Relaxed structures from a DFT study of these cases:
- an O vacancy near the interface of amorphous Al2O3 on amorphous In3GaZn2O8
- an O vacancy with 2 N in place of 2 O beside it near the interface of amorphous Al2O3 on amorphous In3GaZn2O8

They can include metastable forms and reference structures, such as a clean host or a free molecule. Learned potentials proposed many of the starting structures, and made any amorphous part.

A periodic cell (Al52Ga10In30N2O155Zn20, charge +2), relaxed in r2SCAN:
269
Lattice="11 0 0 0 11 0 0 0 26.1985" pbc="T T T"
O 0.322 10.054 0.222
O 7.529 9.464 0.27
In 8.201 3.526 0.398
O 5.411 7.109 0.386
In 2.529 3.696 0.638
Zn 6.942 0.248 0.795
Zn 3.619 0.307 0.761
O 9.171 5.197 0.976
Ga 5.679 5.264 0.993
O 6.004 3.224 1.115
In 3.409 7.417 1.122
In 9.395 9.111 1.092
O 1.283 7.72 1.177
O 3.816 5.185 1.402
In 0.053 6.012 1.425
Zn 0.026 2.375 1.642
O 9.158 2.235 1.681
O 3.263 9.64 1.719
O 3.286 2.008 1.892
Zn 1.331 9.734 1.967
O 1.016 3.93 2.282
O 5.828 0.121 2.396
O 9.423 7.476 2.392
O 0.842 0.76 2.577
O 8.835 10.538 2.552
O 6.488 5.697 2.672
Zn 8.419 5.726 2.701
In 5.34 2.135 2.756
O 3.939 7.221 3.158
Zn 4.088 5.15 3.407
Ga 10.288 0.072 3.546
Ga 2.322 1.536 3.459
Zn 8.855 2.734 3.504
In 4.265 9.444 3.548
O 0.54 6.472 3.608
O 0.205 9.412 3.611
O 7.158 1.972 3.921
O 9.406 4.512 4.003
Ga 10.174 7.706 4.093
In 7.235 10.694 4.099
O 4.711 3.51 4.167
O 6.133 8.905 4.176
O 3.488 0.326 4.254
In 0.61 4.395 4.321
Zn 2.285 7.081 4.251
In 6.362 6.864 4.546
O 10.056 1.541 4.591
O 2.618 5.261 4.826
O 1.758 2.555 4.894
O 8.504 7.107 4.98
O 2.904 8.684 5.164
Zn 1.15 9.475 5.33
O 8.869 10.189 5.481
In 6.295 2.838 5.628
O 6.814 4.966 5.672
O 6.282 0.471 5.9
O 10.818 8.077 5.881
Zn 4.256 0.501 6.004
In 8.916 4.986 6.056
In 3.094 3.883 6.212
O 5.089 6.871 6.236
O 0.068 4.797 6.33
In 9.158 1.065 6.435
Zn 1.192 1.548 6.514
O 4.46 2.369 6.56
In 8.851 8.41 6.742
O 8.133 2.951 6.769
O 1.238 10.615 6.826
In 3.81 8.227 7.034
Zn 0.332 6.542 7.059
Zn 5.82 5.436 7.299
O 10.649 1.797 7.601
O 4.256 10.278 7.574
O 9.315 6.438 7.656
O 2.125 2.8 7.758
O 7.076 8.742 7.752
O 1.723 7.748 7.851
In 6.399 10.781 7.919
O 4.153 4.669 8.109
Ga 0.897 9.465 8.181
O 8.35 0.462 8.296
O 5.958 1.691 8.726
In 4.064 2.506 8.69
O 10.154 9.185 8.821
In 7.754 2.687 8.878
O 6.782 4.923 8.965
In 0.393 2.997 9.063
O 4.284 7.946 9.123
Zn 8.651 5.567 9.274
In 6.44 7.982 9.537
O 9.44 3.809 9.697
In 3.884 10.116 9.736
Zn 2.247 7.479 9.773
O 1.776 9.682 9.807
O 3.236 1.117 10.05
In 4.794 5.212 10.062
O 6.012 9.989 10.126
In 9.288 10.984 10.059
O 8.437 7.264 10.341
Ga 10.147 8.032 10.338
O 1.854 3.632 10.425
O 10.808 1.353 10.476
O 0.506 6.857 10.574
Zn 1.465 0.426 10.715
O 7.975 1.551 10.8
O 4.774 3.249 10.76
O 3.189 6.319 11.052
O 5.962 6.605 11.176
Ga 3.104 2.618 11.53
O 9.812 9.464 11.555
Zn 6.351 2.467 11.679
In 9.458 2.697 11.805
In 1.467 5.237 11.758
O 3.721 9.533 11.907
Zn 7.605 7.285 12.119
Zn 5.646 10.396 12.054
In 4.441 7.547 12.302
O 2.14 1.232 12.382
O 10.749 4.186 12.454
O 5.343 1.144 12.735
O 3.072 4.036 12.76
O 6.263 8.694 12.806
N 7.643 3.32 12.969
O 10.132 1.37 13.386
Ga 9.972 8.993 13.36
Ga 0.933 1.443 13.714
O 8.659 7.643 13.65
O 0.695 8.413 13.678
In 2.556 9.586 13.663
O 3.398 7.62 14.027
O 1.19 5.629 14.107
Al 0.029 4.317 14.167
Ga 5.993 1.354 14.415
N 7.524 2.482 14.396
Al 7.891 4.271 14.495
Zn 3.169 4.542 14.494
O 1.024 2.973 14.739
In 7.107 8.801 14.708
O 1.367 10.959 14.671
Al 0.879 7.153 14.922
O 9.381 9.949 14.872
O 9.527 4.747 15.005
O 6.401 10.678 15.101
In 9.142 1.151 15.248
O 7.207 5.66 15.334
O 4.02 5.795 15.84
O 10.334 7.356 15.803
O 3.149 9.452 15.761
Al 3.665 7.702 15.887
Al 8.883 6.331 16.006
O 5.634 7.719 15.965
O 5.217 1.627 16.11
O 2.964 3.632 16.346
O 1.957 6.994 16.28
Al 5.712 5.88 16.383
Al 9.842 9.009 16.351
Al 1.895 10.559 16.367
Al 1.234 2.714 16.561
O 8.166 8.212 16.628
O 10.421 2.217 16.653
Al 2.327 5.322 16.834
Al 6.226 0.281 16.875
O 8.067 0.385 16.925
O 2.062 1.21 16.934
O 0.332 9.764 16.997
Al 4.486 2.94 17.051
O 0.658 4.429 17.061
O 5.724 4.215 17.174
Al 9.855 3.776 17.377
O 8.909 5.334 17.481
Al 6.534 8.222 17.549
O 5.563 9.798 17.542
O 8.134 3.04 17.639
O 3.885 7.741 17.931
Al 7.29 4.55 18.04
O 6.588 6.385 17.968
O 2.603 10.287 18.234
Al 8.043 1.452 18.332
Al 4.091 9.404 18.41
O 4.049 2.214 18.566
O 2.567 5.372 18.567
O 6.359 1.05 18.66
Al 0.87 9.644 18.741
Al 2.499 1.19 18.792
O 1.381 2.651 18.84
Al 2.806 7.013 19.138
O 10.155 3.562 19.184
Al 1.131 4.431 19.195
O 1.383 8.032 19.278
O 6.827 8.47 19.292
O 10.173 9.125 19.299
O 9.282 0.984 19.482
O 0.041 5.796 19.498
O 0.772 0.283 19.561
Al 10.85 1.932 19.577
Al 7.21 6.764 19.734
O 7.522 4.745 19.822
Al 5.076 1.581 19.912
Al 9.434 5.072 20.004
Al 10.66 7.473 19.966
O 8.917 6.83 20.089
O 4.491 9.394 20.154
Al 9.425 10.376 20.265
O 3.364 0.851 20.436
Al 6.275 9.714 20.477
O 3.49 6.758 20.747
O 5.973 6.332 20.931
O 5.915 2.849 20.957
O 1.803 4.322 20.971
O 7.935 10.073 21.036
O 5.775 0.387 21.155
O 0.37 1.948 21.308
Al 6.162 4.591 21.314
Al 0.865 0.232 21.482
O 1.922 9.817 21.502
Al 3.649 10.35 21.457
O 9.843 4.642 21.666
O 0.1 7.441 21.689
Al 2.903 5.46 21.758
Al 4.891 7.467 21.812
O 10.315 10.466 21.765
Al 1.311 3.103 22.147
O 6.149 8.753 22.065
Al 6.55 1.658 22.239
O 4.34 4.54 22.281
Al 1.637 8.177 22.428
Al 0.076 5.776 22.584
O 3.527 8.459 22.635
O 8.178 2.31 22.69
Al 7.579 9.572 22.69
O 7.171 4.843 22.827
O 1.855 6.333 22.876
O 2.699 2.38 23.005
Al 8.815 4.117 23.015
O 4.008 10.967 23.187
O 0.977 0.41 23.418
O 0.619 4.074 23.39
O 7.032 0.087 23.524
Al 4.115 3.293 23.495
O 8.97 8.9 23.521
Al 10.422 10.019 23.456
O 5.558 2.28 23.648
O 5.054 6.72 23.585
Al 2.627 0.808 23.841
O 9.74 5.87 23.797
O 0.708 8.829 23.896
Al 6.466 5.814 24.145
Al 8.55 1.533 24.265
Al 4.07 8.053 24.257
Al 5.403 10.895 24.305
Al 9.183 7.368 24.454
O 9.82 0.337 24.601
O 9.333 3.341 24.632
O 7.462 7.138 24.818
O 5.328 9.191 24.842
Al 0.052 3.831 25.014
O 3.968 3.35 25.27
Al 0.53 0.584 25.382
O 2.751 7.999 25.367
O 2.352 0.518 25.516
O 6.418 4.636 25.466
O 7.426 1.799 25.627
Al 5.657 2.593 25.563
Al 0.958 8.395 25.65
O 5.166 0.785 25.827
O 10.211 7.748 25.822
Al 6.486 8.252 25.818
O 0.511 2.314 25.882
O 0.981 4.954 26

A periodic cell (Al52Ga10In30N2O155Zn20), relaxed in r2SCAN:
269
Lattice="11 0 0 0 11 0 0 0 26.1985" pbc="T T T"
O 0.393 10.121 0.19
In 8.319 3.467 0.316
O 7.523 9.421 0.271
In 2.535 3.699 0.622
O 5.58 7.071 0.633
Zn 6.896 0.178 0.848
Zn 3.58 0.353 0.789
O 9.265 5.153 0.99
Ga 5.735 5.18 1.07
In 3.491 7.398 1.091
In 9.386 9.12 1.138
O 5.958 3.137 1.17
O 1.344 7.744 1.188
O 3.855 5.156 1.431
In 0.107 6.039 1.437
Zn 0.04 2.443 1.583
O 9.177 2.229 1.723
O 3.295 9.662 1.715
Zn 1.359 9.744 1.927
O 3.294 2.026 1.96
O 1.058 3.94 2.299
O 9.381 7.468 2.435
O 5.826 0.071 2.474
O 0.862 0.806 2.565
O 8.822 10.553 2.569
Zn 8.46 5.666 2.685
In 5.322 2.101 2.835
O 6.529 5.548 2.79
O 3.962 7.222 3.147
Zn 4.107 5.125 3.42
Ga 10.323 0.116 3.475
Ga 2.32 1.534 3.513
Zn 8.854 2.715 3.541
O 0.184 9.425 3.541
In 4.32 9.441 3.53
O 0.534 6.479 3.61
O 7.157 1.94 3.945
O 9.44 4.483 4.015
Ga 10.149 7.7 4.124
Zn 2.297 7.068 4.194
O 6.158 8.872 4.239
In 7.264 10.666 4.168
O 3.526 0.333 4.279
O 4.7 3.487 4.283
In 0.643 4.389 4.329
O 10.06 1.494 4.623
In 6.411 6.81 4.58
O 2.637 5.257 4.82
O 1.77 2.531 4.977
O 8.516 7.07 5.044
O 2.932 8.654 5.142
Zn 1.187 9.455 5.207
O 8.832 10.118 5.568
In 6.384 2.786 5.695
O 6.875 4.888 5.779
O 10.836 8.097 5.871
Zn 4.298 0.475 6.035
O 6.326 0.466 5.968
In 8.969 4.954 6.074
In 3.208 3.829 6.152
O 0.093 4.779 6.319
O 5.212 6.819 6.29
In 9.324 0.953 6.505
Zn 1.244 1.583 6.711
O 4.559 2.322 6.687
O 8.297 2.854 6.723
O 1.152 10.647 6.658
In 8.819 8.37 6.837
Zn 0.36 6.528 7.036
In 3.832 8.125 6.991
Zn 5.982 5.428 7.454
O 4.335 10.161 7.487
O 9.375 6.429 7.662
O 2.17 2.896 7.829
O 1.705 7.716 7.846
O 10.708 1.59 7.943
In 6.467 10.677 7.941
O 4.187 4.734 7.954
O 7.099 8.656 8
Ga 0.847 9.445 7.98
O 8.392 0.422 8.327
O 10.105 9.201 8.675
In 4.187 2.589 8.773
In 8.012 2.682 8.829
O 6.108 1.653 8.937
O 7.055 4.671 8.977
O 4.26 7.846 9.057
In 0.596 3.037 9.292
Zn 8.861 5.56 9.31
O 1.666 9.783 9.603
In 3.796 10.001 9.59
O 9.664 3.826 9.665
In 3.763 5.657 9.747
O 3.43 1.015 9.81
In 9.823 0.247 9.866
In 6.324 7.965 9.859
Zn 1.705 7.89 9.972
O 5.87 10.029 10.229
Ga 9.832 8.207 10.277
O 2.039 4.235 10.396
O 8.275 7.209 10.392
O 0.322 1.402 10.638
O 4.672 3.623 10.609
O 0.088 6.926 10.566
O 8.262 1.562 10.745
Zn 6.328 1.066 10.784
O 5.503 6.27 10.866
Zn 6.42 4.505 10.953
Zn 2.032 0.592 11.057
O 2.749 6.877 11.163
O 9.835 9.667 11.43
Ga 3.243 3.39 11.791
O 3.222 10.016 11.816
In 1.208 5.599 11.894
In 9.17 2.859 12.079
Zn 8.197 6.441 12.254
Zn 5.158 10.069 12.307
O 10.877 4.015 12.417
N 7.743 4.606 12.36
O 5.476 0.976 12.468
O 2.428 1.93 12.476
In 4.351 6.691 12.648
O 5.808 8.308 12.722
O 3.332 4.855 12.842
Ga 9.929 9.231 13.25
O 10.197 1.428 13.335
O 8.625 7.876 13.4
Ga 1.006 1.647 13.605
In 2.468 9.473 13.648
O 0.566 8.511 13.751
O 0.799 5.831 13.957
Ga 6.188 1.403 14.084
Al 10.99 4.322 14.143
O 3.304 7.631 14.084
N 7.693 2.452 14.24
Al 7.768 4.267 14.184
O 1.451 0.099 14.496
In 6.949 8.577 14.483
O 6.351 10.569 14.706
O 0.95 3.043 14.806
O 9.425 4.699 14.848
O 9.409 10.082 14.817
Al 0.717 7.209 14.973
In 9.144 1.212 15.222
O 7.179 5.66 15.248
O 5.263 1.596 15.842
O 10.139 7.332 15.821
O 3.001 9.426 15.779
Al 8.886 6.064 15.93
Al 3.58 7.668 15.916
O 5.596 7.741 15.926
O 4.037 5.862 15.997
O 1.853 6.897 16.25
Al 1.764 10.597 16.22
Al 9.698 9.049 16.257
Al 6.138 0.12 16.388
Al 5.721 5.881 16.379
O 2.935 3.524 16.458
O 8.02 8.483 16.536
Al 1.224 2.727 16.57
O 10.361 2.124 16.712
Al 2.49 5.232 16.666
O 7.833 0.405 16.846
O 1.978 1.17 16.911
Al 4.513 2.867 16.88
O 0.242 9.778 16.917
O 5.739 4.172 17.138
O 0.541 4.341 17.152
O 8.827 5.155 17.435
O 5.461 9.879 17.415
Al 9.777 3.609 17.502
Al 6.506 8.309 17.465
O 8.026 2.894 17.898
O 6.602 6.429 17.932
O 3.818 7.815 17.889
Al 7.234 4.46 18.084
O 2.552 10.312 18.284
Al 7.917 1.239 18.392
O 4.226 1.996 18.398
Al 4.045 9.461 18.369
O 2.511 5.357 18.45
Al 2.532 1.173 18.706
Al 0.793 9.664 18.667
O 1.395 2.595 18.866
Al 2.661 7.01 18.942
Al 1.081 4.424 19.063
O 6.463 0.606 19.199
O 1.278 8.041 19.168
O 6.805 8.571 19.227
O 10.138 3.521 19.294
O 10.108 9.121 19.286
O 9.3 0.925 19.441
O 10.99 5.777 19.516
O 0.716 0.215 19.628
Al 10.866 1.883 19.609
Al 7.183 6.839 19.67
Al 5.055 1.564 19.932
O 7.466 4.789 19.853
Al 10.633 7.478 19.938
Al 9.399 5.076 20.065
O 8.882 6.847 20.082
O 4.517 9.412 20.161
Al 6.372 10.009 20.305
Al 9.479 10.382 20.303
O 3.349 0.936 20.405
O 3.395 6.837 20.539
O 5.891 6.43 20.849
O 5.883 2.877 20.922
O 1.823 4.343 20.894
O 7.962 10.205 21.103
O 0.41 1.926 21.345
Al 6.085 4.685 21.291
Al 4.788 7.809 21.28
O 5.55 0.397 21.421
Al 0.918 0.206 21.515
Al 3.774 10.538 21.499
Al 2.931 5.527 21.614
O 2.072 9.863 21.589
O 0.145 7.452 21.652
O 9.743 4.699 21.768
O 10.387 10.404 21.799
O 6.149 8.785 21.966
Al 1.394 3.121 22.091
O 4.344 4.593 22.184
Al 6.409 1.749 22.251
Al 1.703 8.174 22.41
Al 0.153 5.782 22.58
O 3.625 8.28 22.605
O 8.107 2.143 22.707
Al 7.56 9.491 22.662
O 7.137 4.786 22.81
O 1.926 6.339 22.806
Al 8.697 3.875 22.925
O 2.783 2.411 22.982
O 0.703 4.087 23.329
O 3.957 10.91 23.338
O 1.004 0.431 23.49
Al 4.126 3.432 23.518
O 8.979 8.835 23.497
Al 10.443 9.957 23.482
O 5.568 2.395 23.682
O 7.026 10.942 23.666
Al 2.643 0.896 23.913
O 0.75 8.798 23.894
O 10.158 5.97 24.026
O 4.998 6.366 24.107
Al 8.325 1.177 24.234
Al 6.547 5.687 24.249
Al 4.112 7.825 24.217
Al 5.37 10.707 24.39
Al 9.284 7.362 24.506
O 9.785 0.267 24.589
O 9.28 3.525 24.565
O 5.352 9.007 24.844
Al 10.976 4.103 24.917
O 7.57 7.032 24.853
O 3.995 3.38 25.298
Al 0.488 0.7 25.353
O 2.798 8.002 25.362
O 2.321 0.789 25.603
Al 5.666 2.564 25.605
O 6.572 4.519 25.581
O 7.433 1.727 25.659
Al 1.012 8.429 25.659
O 5.164 0.721 25.839
O 0.344 2.445 25.816
Al 6.538 8.129 25.839
O 10.235 7.847 25.898
O 1.056 5.011 26.01

A periodic cell (Al52Ga10In30N2O155Zn20), relaxed in r2SCAN:
269
Lattice="11 0 0 0 11 0 0 0 26.1985" pbc="T T T"
O 7.538 9.467 0.247
O 0.339 10.063 0.199
In 8.227 3.501 0.417
In 2.558 3.735 0.643
O 5.54 7.152 0.612
Zn 6.936 0.232 0.815
Zn 3.603 0.34 0.778
O 9.241 5.159 0.998
Ga 5.735 5.265 1.044
O 5.985 3.178 1.148
In 3.463 7.441 1.086
O 1.314 7.723 1.148
In 9.393 9.098 1.094
O 3.859 5.208 1.406
In 0.101 6.012 1.422
Zn 0.044 2.413 1.625
O 9.177 2.227 1.724
O 3.281 9.663 1.718
O 3.308 2.035 1.905
Zn 1.347 9.718 1.944
O 1.043 3.969 2.263
O 5.857 0.117 2.431
O 9.451 7.471 2.406
O 0.868 0.784 2.557
O 8.864 10.514 2.576
O 6.551 5.626 2.738
Zn 8.482 5.7 2.713
In 5.351 2.131 2.815
O 3.945 7.25 3.139
Zn 4.14 5.191 3.413
Ga 10.337 0.087 3.519
Ga 2.352 1.532 3.455
In 4.318 9.448 3.537
Zn 8.885 2.72 3.555
O 0.581 6.496 3.605
O 0.248 9.426 3.606
O 7.177 1.97 3.955
O 9.467 4.498 4.023
Ga 10.203 7.717 4.116
In 7.286 10.689 4.149
O 3.553 0.353 4.25
O 4.742 3.549 4.2
O 6.188 8.899 4.164
In 0.668 4.425 4.32
Zn 2.325 7.116 4.264
O 10.057 1.493 4.62
In 6.456 6.867 4.562
O 2.663 5.292 4.822
O 1.793 2.577 4.864
O 8.563 7.123 5.017
O 2.988 8.705 5.184
Zn 1.217 9.467 5.321
O 8.871 10.16 5.582
In 6.356 2.834 5.684
O 6.891 4.96 5.684
O 6.349 0.457 5.948
O 10.881 8.086 5.881
Zn 4.319 0.494 6.02
In 8.99 4.962 6.083
In 3.175 3.895 6.179
O 5.189 6.91 6.246
O 0.145 4.813 6.329
In 9.2 1.023 6.513
Zn 1.265 1.557 6.485
O 4.505 2.365 6.552
O 8.199 2.937 6.793
O 1.274 10.631 6.798
In 8.91 8.407 6.85
Zn 0.414 6.56 7.059
In 3.911 8.245 7.079
Zn 5.914 5.473 7.306
O 10.72 1.846 7.536
O 9.39 6.422 7.646
O 4.315 10.3 7.584
O 2.195 2.815 7.723
O 1.816 7.768 7.831
O 7.166 8.758 7.951
In 6.472 10.799 7.992
O 4.214 4.719 8.063
Ga 0.927 9.47 8.147
O 8.423 0.511 8.445
O 6.006 1.748 8.665
In 4.113 2.561 8.701
O 10.199 9.104 8.73
In 7.775 2.756 8.924
O 6.865 4.88 8.94
In 0.453 2.996 9.027
O 4.37 8.023 9.187
Zn 8.697 5.598 9.259
O 9.559 3.867 9.659
In 3.919 10.153 9.741
Zn 2.317 7.577 9.778
O 1.8 9.732 9.765
In 6.597 8.161 9.856
In 4.854 5.309 10.009
O 3.295 1.155 10.061
O 6.032 10.174 10.182
In 9.246 0.147 10.301
Ga 10.177 8.05 10.298
O 1.933 3.618 10.364
O 8.526 7.198 10.419
O 10.861 1.424 10.464
O 0.578 6.911 10.536
Zn 1.497 0.467 10.686
O 4.78 3.355 10.721
O 7.979 1.772 10.914
O 3.243 6.375 11.035
O 6.003 6.612 11.185
Ga 3.182 2.61 11.543
O 9.89 9.494 11.528
In 1.559 5.247 11.604
Zn 6.426 2.897 11.795
In 9.437 3.053 11.791
O 3.646 9.581 11.902
Zn 7.849 6.231 12.114
Zn 5.549 10.603 12.137
In 4.506 7.614 12.297
O 2.138 1.256 12.373
N 7.722 4.315 12.421
O 10.931 4.362 12.517
O 5.324 1.434 12.687
O 3.037 4.056 12.747
O 6.178 8.862 12.675
O 10.035 1.511 13.279
Ga 9.89 8.845 13.297
O 8.574 7.529 13.494
Ga 0.833 1.393 13.622
In 2.438 9.479 13.607
O 0.606 8.219 13.699
O 3.361 7.561 13.982
Al 0.082 4.266 14.249
Al 7.849 4.166 14.253
Ga 6.053 1.478 14.366
Zn 3.263 4.518 14.47
In 7.064 8.692 14.523
O 1.223 10.871 14.573
N 7.547 2.462 14.685
O 1.286 5.45 14.705
O 0.935 2.828 14.765
O 9.342 9.899 14.776
O 9.498 4.692 14.891
O 6.362 10.648 14.854
Al 0.8 7.114 15.075
In 9.055 1.124 15.213
O 7.174 5.564 15.269
O 3.084 9.438 15.687
O 3.972 5.769 15.812
Al 3.64 7.685 15.846
Al 8.849 6.087 15.907
O 10.205 7.273 15.856
O 5.589 7.678 15.876
O 5.143 1.53 16.086
O 2.906 3.56 16.309
Al 5.695 5.833 16.321
Al 9.714 8.976 16.293
Al 1.798 10.509 16.269
O 1.931 7.1 16.403
Al 6.152 0.112 16.561
Al 1.152 2.625 16.567
Al 2.151 5.269 16.639
O 8.042 8.324 16.552
O 10.327 2.082 16.706
O 7.894 0.285 16.943
O 2.009 1.128 16.892
O 0.241 9.724 16.936
Al 4.43 2.879 17.003
O 0.528 4.308 17.094
O 5.651 4.177 17.166
O 8.802 5.146 17.427
O 5.462 9.78 17.43
Al 9.712 3.583 17.451
Al 6.482 8.22 17.466
O 7.981 2.88 17.897
O 6.557 6.384 17.918
O 3.899 7.729 17.886
Al 7.191 4.458 18.062
O 2.557 10.238 18.216
Al 7.906 1.235 18.422
O 2.461 5.313 18.399
Al 4.048 9.381 18.375
O 4.104 2.089 18.525
Al 2.474 1.12 18.742
Al 0.792 9.62 18.675
O 1.359 2.577 18.795
Al 2.667 6.964 18.901
O 6.38 0.614 19.118
Al 1.051 4.386 19.083
O 10.13 3.504 19.231
O 1.291 8.008 19.18
O 6.791 8.527 19.226
O 10.11 9.105 19.284
O 9.294 0.911 19.455
O 10.975 5.763 19.453
O 0.76 0.219 19.563
Al 10.841 1.869 19.579
Al 7.16 6.797 19.673
O 7.441 4.775 19.834
Al 10.617 7.448 19.918
Al 5.009 1.565 19.99
Al 9.374 5.053 19.988
O 8.869 6.823 20.038
O 4.486 9.367 20.151
Al 6.329 9.979 20.281
Al 9.441 10.353 20.29
O 3.287 0.876 20.434
O 3.378 6.787 20.52
O 1.793 4.316 20.888
O 5.876 6.4 20.858
O 5.883 2.844 20.97
O 7.918 10.216 21.062
O 0.412 1.911 21.298
Al 6.084 4.65 21.311
Al 4.772 7.768 21.283
O 5.53 0.377 21.374
Al 0.925 0.196 21.483
Al 3.748 10.474 21.501
Al 2.896 5.508 21.62
O 0.09 7.436 21.636
O 2.03 9.815 21.552
O 9.782 4.651 21.657
O 10.375 10.415 21.758
O 6.12 8.788 21.956
Al 1.345 3.11 22.098
O 4.315 4.584 22.19
Al 6.47 1.678 22.307
Al 1.65 8.156 22.388
Al 0.064 5.764 22.542
O 3.583 8.271 22.577
O 8.133 2.282 22.689
Al 7.502 9.572 22.654
O 7.135 4.856 22.82
O 1.845 6.308 22.792
O 2.736 2.426 23.009
Al 8.761 4.075 22.981
O 0.604 4.056 23.338
O 3.944 10.912 23.302
O 0.995 0.422 23.443
Al 10.399 9.99 23.448
Al 4.112 3.419 23.514
O 8.924 8.898 23.475
O 6.979 0.079 23.558
O 5.553 2.396 23.684
O 9.79 5.887 23.803
Al 2.626 0.876 23.891
O 0.696 8.8 23.862
O 4.946 6.411 24.079
Al 6.502 5.754 24.234
Al 4.096 7.888 24.205
Al 8.522 1.509 24.267
Al 9.196 7.379 24.432
Al 5.373 10.785 24.355
O 9.8 0.318 24.574
O 9.301 3.348 24.598
O 7.499 7.108 24.84
O 5.341 9.079 24.811
Al 0.028 3.859 24.971
O 3.981 3.386 25.297
O 2.769 8.035 25.335
Al 0.506 0.607 25.364
O 2.325 0.64 25.569
Al 5.656 2.576 25.59
O 6.562 4.594 25.57
Al 0.976 8.402 25.624
O 7.431 1.771 25.653
O 5.16 0.754 25.826
O 10.214 7.777 25.807
Al 6.507 8.208 25.832
O 0.414 2.332 25.858
O 1.002 4.952 25.963
